Relaxed structures: P4/nmm LaCuOS(101) on Fm-3m Mg2Sn(111)

2 cells of LaCuOS(101) on 4 of Mg2Sn(111), with [010] along [1-21]; the film is strained by +4.1% and +1.9% in the plane and −1.8% along its normal. The learned potential PET-MAD placed the film on the substrate, for up to three pairs of terminations. DFT then relaxed up to 6 Å on each side of the interface, with the rest of the substrate held and the rest of the film rigid, and the same atoms of each slab alone.

The interface (24 Cu, 24 La, 48 Mg, 24 O, 24 S and 24 Sn atoms), relaxed in r2SCAN+rVV10:
168
Lattice="0 8.2516 0 -9.5282 0 0 0 0 57.6" pbc="T T F"
Mg -9.526 -0.001 7.176
Mg -4.762 -0.001 7.176
Mg -7.144 4.125 7.176
Mg -2.38 4.125 7.176
Sn -7.146 1.374 7.827
Sn -2.382 1.374 7.827
Sn -4.764 5.5 7.827
Sn 0 5.5 7.827
Mg -9.525 2.749 8.915
Mg -4.761 2.749 8.915
Mg -7.143 6.875 8.915
Mg -2.379 6.875 8.915
Mg -7.143 1.374 10.799
Mg -2.379 1.374 10.799
Mg -9.525 5.5 10.799
Mg -4.761 5.5 10.799
Sn -4.764 2.75 11.805
Sn 0 2.75 11.805
Sn -7.146 6.876 11.805
Sn -2.382 6.876 11.805
Mg -4.764 0 12.777
Mg 0 0 12.777
Mg -7.146 4.126 12.777
Mg -2.382 4.126 12.777
Mg -4.764 2.75 14.722
Mg 0 2.75 14.722
Mg -7.146 6.876 14.722
Mg -2.382 6.876 14.722
Sn -4.764 0 15.695
Sn 0 0 15.695
Sn -7.146 4.126 15.695
Sn -2.382 4.126 15.695
Mg -7.146 1.375 16.667
Mg -2.382 1.375 16.667
Mg -4.764 5.501 16.667
Mg 0 5.501 16.667
Mg -4.764 0 18.612
Mg 0 0 18.612
Mg -7.146 4.126 18.612
Mg -2.382 4.126 18.612
Sn -7.146 1.375 19.585
Sn -2.382 1.375 19.585
Sn -4.764 5.501 19.585
Sn 0 5.501 19.585
Mg -4.764 2.75 20.557
Mg 0 2.75 20.557
Mg -7.146 6.876 20.557
Mg -2.382 6.876 20.557
Mg -7.146 1.375 22.502
Mg -2.382 1.375 22.502
Mg -4.764 5.501 22.502
Mg 0 5.501 22.502
Sn -4.764 2.75 23.474
Sn 0 2.75 23.474
Sn -7.146 6.876 23.474
Sn -2.382 6.876 23.474
Mg -9.516 8.24 24.354
Mg -4.752 0.016 24.499
Mg -7.146 4.112 24.512
Mg -2.413 4.122 24.473
Mg -4.765 2.846 26.425
Mg -0.004 2.878 26.399
Mg -7.038 6.808 26.397
Mg -2.396 6.886 26.368
Sn -9.428 8.25 27.198
Sn -2.473 4.205 27.379
Sn -4.67 0.07 27.483
Sn -7.157 4.164 27.696
Mg -7.115 1.367 27.946
Mg -2.209 1.509 28.127
Mg -0.098 5.523 28.283
Mg -4.773 5.645 28.48
Cu -0.434 7.949 29.671
S -1.215 1.729 30.436
O -4.648 5.792 30.447
S -1.063 5.9 30.532
O -4.582 1.744 30.751
Cu -0.297 3.79 30.992
La -3.586 7.955 31.04
La -3.526 3.737 31.094
La -6.632 5.81 31.838
La -6.593 1.723 31.886
O -5.557 3.806 32.327
O -5.56 7.85 32.278
Cu -0.883 1.894 32.727
Cu -0.955 6.336 32.766
S -8.88 3.676 33.071
S -8.932 7.959 33.118
S -2.966 1.654 33.689
S -2.936 5.716 33.652
O -6.297 5.833 34.142
O -6.257 1.699 34.16
Cu -1.357 4.074 34.182
Cu -1.413 0.007 34.288
La -5.177 3.773 34.715
La -5.19 7.879 34.703
La -8.286 1.713 35.431
La -8.286 5.839 35.431
Cu -2.412 1.726 35.987
O -7.183 3.783 35.964
Cu -2.412 5.852 35.987
O -7.183 7.908 35.964
S -1.174 3.786 36.538
S -1.174 7.912 36.538
S -4.483 1.723 37.173
S -4.483 5.849 37.173
O -7.993 1.72 37.75
Cu -3.245 3.792 37.722
O -7.993 5.846 37.75
Cu -3.245 7.918 37.722
La -6.885 3.789 38.285
La -6.885 7.915 38.285
La -0.472 1.713 38.955
La -0.472 5.839 38.955
Cu -4.126 1.726 39.511
O -8.897 3.783 39.488
Cu -4.126 5.852 39.511
O -8.897 7.908 39.488
S -2.889 3.786 40.063
S -2.889 7.912 40.063
S -6.197 1.723 40.698
S -6.197 5.849 40.698
Cu -4.96 3.792 41.246
Cu -4.96 7.918 41.246
O -0.179 1.72 41.274
O -0.179 5.846 41.274
La -8.599 3.789 41.81
La -8.599 7.915 41.81
La -2.186 1.713 42.479
La -2.186 5.839 42.479
Cu -5.84 1.726 43.036
O -1.083 3.783 43.013
Cu -5.84 5.852 43.036
O -1.083 7.908 43.013
S -4.603 3.786 43.587
S -4.603 7.912 43.587
S -7.912 1.723 44.222
S -7.912 5.849 44.222
O -1.893 1.72 44.799
Cu -6.674 3.792 44.771
O -1.893 5.846 44.799
Cu -6.674 7.918 44.771
La -0.785 3.789 45.334
La -0.785 7.915 45.334
La -3.906 1.722 45.996
La -3.906 5.848 45.996
Cu -7.574 1.729 46.566
O -2.822 3.785 46.556
Cu -7.574 5.855 46.566
O -2.822 7.911 46.556
S -6.196 3.789 47.062
S -6.196 7.915 47.062
S -0.173 1.728 47.634
S -0.173 5.854 47.634
Cu -8.213 3.791 48.148
Cu -8.213 7.916 48.148
O -3.555 1.722 48.376
O -3.555 5.848 48.376
La -2.516 3.784 48.839
La -2.516 7.91 48.839
La -5.535 1.722 49.633
La -5.535 5.848 49.633
Cu -8.693 1.724 49.703
Cu -8.693 5.85 49.703
O -4.478 3.785 50.057
O -4.478 7.911 50.057
S -7.989 3.788 50.456
S -7.989 7.914 50.456

The strained slab of P4/nmm LaCuOS(101) alone (24 Cu, 24 La, 24 O and 24 S atoms), relaxed in r2SCAN+rVV10:
96
Lattice="0 8.2516 0 -9.5282 0 0 0 0 33.6" pbc="T T F"
S -1.098 2.017 6.733
S -1.098 6.142 6.733
O -4.66 1.738 7.038
O -4.661 5.863 7.039
La -3.603 3.815 7.452
La -3.603 7.94 7.451
Cu -0.444 0.047 7.591
Cu -0.444 4.174 7.591
La -6.594 1.719 8.327
La -6.595 5.845 8.327
O -5.553 3.779 8.754
O -5.552 7.905 8.754
Cu -1.072 2.136 9.023
Cu -1.072 6.262 9.023
S -8.861 3.696 9.528
S -8.861 7.822 9.528
S -2.97 1.615 10.095
S -2.97 5.741 10.095
Cu -1.349 0.033 10.606
O -6.256 1.706 10.6
Cu -1.349 4.159 10.606
O -6.256 5.831 10.6
La -5.161 3.765 11.156
La -5.161 7.89 11.156
La -8.283 1.708 11.844
La -8.283 5.834 11.844
Cu -2.409 1.721 12.4
O -7.181 3.777 12.377
Cu -2.409 5.847 12.4
O -7.181 7.903 12.377
S -1.172 3.78 12.952
S -1.172 7.906 12.952
S -4.481 1.717 13.587
S -4.481 5.843 13.587
Cu -3.243 3.787 14.135
Cu -3.243 7.912 14.135
O -7.99 1.715 14.163
O -7.99 5.841 14.163
La -6.882 3.784 14.699
La -6.882 7.91 14.699
La -0.47 1.708 15.368
La -0.47 5.834 15.368
Cu -4.124 1.721 15.925
O -8.895 3.777 15.902
Cu -4.124 5.847 15.925
O -8.895 7.903 15.902
S -2.886 3.78 16.476
S -2.886 7.906 16.476
S -6.195 1.717 17.111
S -6.195 5.843 17.111
O -0.177 1.715 17.688
Cu -4.957 3.787 17.66
O -0.177 5.841 17.688
Cu -4.957 7.912 17.66
La -8.597 3.784 18.223
La -8.597 7.91 18.223
La -2.184 1.708 18.893
La -2.184 5.834 18.893
Cu -5.838 1.721 19.449
O -1.081 3.777 19.426
Cu -5.838 5.847 19.449
O -1.081 7.903 19.426
S -4.601 3.78 20.001
S -4.601 7.906 20.001
S -7.909 1.717 20.636
S -7.909 5.843 20.636
O -1.891 1.715 21.212
Cu -6.671 3.787 21.184
O -1.891 5.841 21.212
Cu -6.671 7.912 21.184
La -0.783 3.784 21.748
La -0.783 7.91 21.748
La -3.904 1.717 22.409
La -3.904 5.843 22.409
Cu -7.572 1.724 22.98
O -2.82 3.78 22.97
Cu -7.572 5.849 22.98
O -2.82 7.905 22.97
S -6.194 3.784 23.475
S -6.194 7.91 23.475
S -0.171 1.723 24.048
S -0.171 5.848 24.048
Cu -8.211 3.785 24.561
Cu -8.211 7.911 24.561
O -3.553 1.717 24.79
O -3.553 5.842 24.79
La -2.513 3.779 25.252
La -2.513 7.904 25.252
La -5.533 1.717 26.046
La -5.533 5.843 26.046
Cu -8.69 1.719 26.116
Cu -8.69 5.844 26.116
O -4.476 3.78 26.47
O -4.476 7.906 26.47
S -7.987 3.782 26.87
S -7.987 7.908 26.87

The interface (24 Cu, 24 La, 48 Mg, 24 O, 24 S and 24 Sn atoms), relaxed in r2SCAN+rVV10:
168
Lattice="0 8.2516 0 -9.5282 0 0 0 0 57.6" pbc="T T F"
Mg -9.526 -0.001 7.255
Mg -4.762 -0.001 7.255
Mg -7.144 4.125 7.255
Mg -2.38 4.125 7.255
Sn -7.146 1.374 7.905
Sn -2.382 1.374 7.905
Sn -4.764 5.5 7.905
Sn 0 5.5 7.905
Mg -9.525 2.749 8.993
Mg -4.761 2.749 8.993
Mg -7.143 6.875 8.993
Mg -2.379 6.875 8.993
Mg -7.143 1.374 10.877
Mg -2.379 1.374 10.877
Mg -9.525 5.5 10.877
Mg -4.761 5.5 10.877
Sn -4.764 2.75 11.883
Sn 0 2.75 11.883
Sn -7.146 6.876 11.883
Sn -2.382 6.876 11.883
Mg -4.764 0 12.856
Mg 0 0 12.856
Mg -7.146 4.126 12.856
Mg -2.382 4.126 12.856
Mg -4.764 2.75 14.801
Mg 0 2.75 14.801
Mg -7.146 6.876 14.801
Mg -2.382 6.876 14.801
Sn -4.764 0 15.773
Sn 0 0 15.773
Sn -7.146 4.126 15.773
Sn -2.382 4.126 15.773
Mg -7.146 1.375 16.745
Mg -2.382 1.375 16.745
Mg -4.764 5.501 16.745
Mg 0 5.501 16.745
Mg -4.764 0 18.69
Mg 0 0 18.69
Mg -7.146 4.126 18.69
Mg -2.382 4.126 18.69
Sn -7.146 1.375 19.663
Sn -2.382 1.375 19.663
Sn -4.764 5.501 19.663
Sn 0 5.501 19.663
Mg -4.764 2.75 20.635
Mg 0 2.75 20.635
Mg -7.146 6.876 20.635
Mg -2.382 6.876 20.635
Mg -7.146 1.375 22.58
Mg -2.382 1.375 22.58
Mg -4.764 5.501 22.58
Mg 0 5.501 22.58
Sn -4.764 2.75 23.553
Sn 0 2.75 23.553
Sn -7.146 6.876 23.553
Sn -2.382 6.876 23.553
Mg -4.771 0.002 24.463
Mg -7.133 4.114 24.532
Mg -0.011 0.018 24.563
Mg -2.355 4.113 24.623
Mg -4.614 2.802 26.434
Mg -0.008 2.805 26.468
Mg -2.3 6.843 26.464
Mg -7.23 6.885 26.491
Sn -4.83 0.083 27.286
Sn -7.044 4.18 27.411
Sn -2.213 4.034 27.697
Sn -0.161 8.234 27.657
Mg -4.431 5.614 28.128
Mg -7.402 1.469 28.179
Mg -9.245 5.503 28.884
Mg -2.656 1.155 29.038
La -5.189 3.276 30.085
Cu -9.52 0.33 30.24
O -4.536 5.548 30.175
La -5.692 7.521 30.261
O -4.05 1.261 30.471
S -7.569 1.489 30.9
Cu -8.946 3.3 31.076
S -7.875 5.398 31.143
S -1.555 3.386 31.799
S -1.41 7.644 31.808
O -4.861 3.433 32.322
O -4.914 7.516 32.366
Cu -0.151 5.857 32.537
Cu -0.487 1.506 32.61
La -3.769 5.503 32.715
La -3.719 1.324 32.825
La -6.87 3.42 33.601
La -6.931 7.533 33.658
Cu -1.162 3.815 33.982
O -5.769 1.338 34.083
O -5.735 5.472 34.077
Cu -1.083 7.715 34.13
S -9.176 1.273 34.732
S -9.215 5.433 34.763
S -3.053 3.394 35.321
S -3.053 7.52 35.321
Cu -1.815 1.337 35.87
O -6.563 3.392 35.898
Cu -1.815 5.463 35.87
O -6.563 7.517 35.898
La -5.455 1.335 36.434
La -5.455 5.46 36.434
La -8.57 3.385 37.103
La -8.57 7.511 37.103
O -7.467 1.328 37.636
O -7.467 5.454 37.636
Cu -2.696 3.398 37.66
Cu -2.696 7.523 37.66
S -1.458 1.331 38.211
S -1.458 5.457 38.211
S -4.767 3.394 38.846
S -4.767 7.52 38.846
Cu -3.529 1.337 39.395
O -8.277 3.392 39.422
Cu -3.529 5.463 39.395
O -8.277 7.517 39.422
La -7.169 1.335 39.958
La -7.169 5.46 39.958
La -0.756 3.385 40.628
La -0.756 7.511 40.628
O -9.181 1.328 41.161
Cu -4.41 3.398 41.184
O -9.181 5.454 41.161
Cu -4.41 7.523 41.184
S -3.173 1.331 41.735
S -3.173 5.457 41.735
S -6.481 3.394 42.37
S -6.481 7.52 42.37
Cu -5.244 1.337 42.919
O -0.463 3.392 42.947
Cu -5.244 5.463 42.919
O -0.463 7.517 42.947
La -8.883 1.335 43.483
La -8.883 5.46 43.483
La -2.47 3.385 44.152
La -2.47 7.511 44.152
O -1.367 1.328 44.685
Cu -6.124 3.398 44.708
O -1.367 5.454 44.685
Cu -6.124 7.523 44.708
S -4.887 1.331 45.26
S -4.887 5.457 45.26
S -8.227 3.392 45.834
S -8.227 7.518 45.834
Cu -6.929 1.335 46.433
Cu -6.929 5.461 46.433
O -2.196 3.391 46.491
O -2.196 7.517 46.491
La -1.043 1.326 46.929
La -1.043 5.452 46.929
La -4.203 3.392 47.845
La -4.203 7.518 47.845
Cu -7.618 3.396 48.088
Cu -7.618 7.522 48.088
O -3.022 1.327 48.258
O -3.022 5.453 48.258
S -6.422 1.332 48.72
S -6.422 5.458 48.72
Cu -8.6 1.329 49.41
Cu -8.6 5.454 49.41
S -0.192 3.388 49.521
S -0.192 7.514 49.521
O -3.475 3.39 50.182
O -3.475 7.516 50.182
La -2.503 1.331 50.376
La -2.503 5.457 50.376

The strained slab of P4/nmm LaCuOS(101) alone (24 Cu, 24 La, 24 O and 24 S atoms), relaxed in r2SCAN+rVV10:
96
Lattice="0 8.2516 0 -9.5282 0 0 0 0 33.6" pbc="T T F"
La -5.417 3.46 6.675
La -5.422 7.58 6.665
O -4.444 1.372 6.867
O -4.445 5.526 6.851
S -7.638 1.465 7.481
S -7.615 5.379 7.647
Cu -8.872 3.46 7.693
Cu -9.27 0.112 7.821
S -1.537 3.423 8.307
S -1.596 7.424 8.312
O -4.885 3.447 8.804
O -4.926 7.579 8.794
Cu -9.519 5.843 8.877
La -3.759 1.38 9.226
La -3.765 5.523 9.221
Cu -0.431 1.88 9.44
La -6.866 3.477 10.153
La -6.892 7.578 10.158
Cu -1.175 4.015 10.495
Cu -1.062 7.835 10.512
O -5.718 1.391 10.593
O -5.705 5.523 10.608
S -9.177 5.537 11.238
S -9.134 1.266 11.354
S -3.027 3.455 11.845
S -3.027 7.581 11.845
Cu -1.789 1.399 12.393
O -6.537 3.453 12.421
Cu -1.789 5.524 12.393
O -6.537 7.578 12.421
La -5.428 1.396 12.957
La -5.428 5.522 12.957
La -8.544 3.446 13.627
La -8.544 7.572 13.627
O -7.441 1.389 14.16
Cu -2.67 3.459 14.183
O -7.441 5.515 14.16
Cu -2.67 7.585 14.183
S -1.432 1.392 14.734
S -1.432 5.518 14.734
S -4.741 3.455 15.369
S -4.741 7.581 15.369
Cu -3.503 1.399 15.918
O -8.251 3.453 15.946
Cu -3.503 5.524 15.918
O -8.251 7.578 15.946
La -7.143 1.396 16.482
La -7.143 5.522 16.482
La -0.73 3.446 17.151
La -0.73 7.572 17.151
O -9.155 1.389 17.684
Cu -4.384 3.459 17.707
O -9.155 5.515 17.684
Cu -4.384 7.585 17.707
S -3.147 1.392 18.259
S -3.147 5.518 18.259
S -6.455 3.455 18.894
S -6.455 7.581 18.894
Cu -5.218 1.399 19.442
Cu -5.218 5.524 19.442
O -0.437 3.453 19.47
O -0.437 7.578 19.47
La -8.857 1.396 20.006
La -8.857 5.522 20.006
La -2.444 3.446 20.675
La -2.444 7.572 20.675
O -1.341 1.389 21.209
Cu -6.098 3.459 21.232
O -1.341 5.515 21.209
Cu -6.098 7.585 21.232
S -4.861 1.392 21.783
S -4.861 5.518 21.783
S -8.201 3.454 22.358
S -8.201 7.579 22.358
Cu -6.903 1.396 22.956
O -2.17 3.452 23.014
Cu -6.903 5.522 22.956
O -2.17 7.578 23.014
La -1.017 1.387 23.452
La -1.017 5.513 23.452
La -4.177 3.453 24.368
La -4.177 7.579 24.368
Cu -7.592 3.457 24.611
Cu -7.592 7.583 24.611
O -2.996 1.388 24.782
O -2.996 5.514 24.782
S -6.395 1.393 25.244
S -6.395 5.519 25.244
Cu -8.574 1.39 25.934
Cu -8.574 5.516 25.934
S -0.165 3.45 26.044
S -0.165 7.575 26.044
O -3.449 3.451 26.705
O -3.449 7.577 26.705
La -2.477 1.392 26.899
La -2.477 5.518 26.899
